Orthorhombic FrPtSO2 from first principles

FrPtSO2 was built from FrPtO3 (P63/mmc; itself a constructed crystal) by replacing 33.3% of the O by S in an ordered pattern.

Method
PBEsol: plane-wave DFT (our DFT code), gave the structure
HSE06: hybrid DFT (our DFT code), relaxed for itself
PET-MAD-S 1.6: machine-learned potential, relaxed for itself
r2SCAN: meta-GGA DFT (our DFT code), relaxed for itself

Computing times, on virtual CPUs of a shared Intel Xeon server
Method | k-points | One run
PBEsol (our DFT code) | 6×6×6 | 2.1 min on 2 CPUs
r2SCAN (our DFT code) | 6×6×6 | 3.1 min on 1 CPU
HSE06 (our DFT code) | 6×6×6 | 2.5 min on 12 CPUs
PET-MAD-S 1.6 | n/a | under 1 s on 1 CPU
One run is the wall time to compute the 10-atom cell from scratch, at fixed geometry with those k-points, plus any analysis of its bands, orbitals and charges, which differs between methods.

The formation energy's elemental references include the S8 molecule. HSE06 tends to make a metal's bands too wide and its moments too large, so a GGA is often nearer to measurement. The density of states is a broadened average over interpolated bands, and can be 20% or more from the value at the Fermi level itself.

Properties
Formation energy (eV/atom): PBEsol gives −0.715, HSE06 gives −0.543, r2SCAN gives −0.763
Volume per atom (Å³): PBEsol gives 21.71, HSE06 gives 23.70, PET-MAD-S 1.6 gives 23.21, r2SCAN gives 22.65
Density of states within 0.4 eV of E_F (states/eV per atom): PBEsol gives 0.48, HSE06 gives 0.33, r2SCAN gives 0.47

It has no band gap in PBEsol, and the states at the Fermi level are mainly O p, S p and Pt d. It has none in HSE06 either. The hybrid HSE06 in the program VASP has no result, as it failed a test of convergence.

Stability
At 0 K, PBEsol finds almost no stiffness against one strain. Its PBEsol energy of mixing from FrPtO3 and FrPtS3 in the P63/mmc structure is +45 meV/atom.

Structure
The crystal is orthorhombic (Cmcm). Its primitive cell in POSCAR format:
FrPtSO2
1.0
-6.9287 0 0
3.4644 -5.5097 0
0 0 5.6878
S O Pt Fr
2 4 2 2
Direct
0.8298 0.6596 0.25
0.1702 0.3404 0.75
0.1199 0.8817 0.75
0.8801 0.1183 0.25
0.2382 0.1183 0.25
0.7618 0.8817 0.75
0 0 0
0 0 0.5
0.3487 0.6973 0.25
0.6513 0.3027 0.75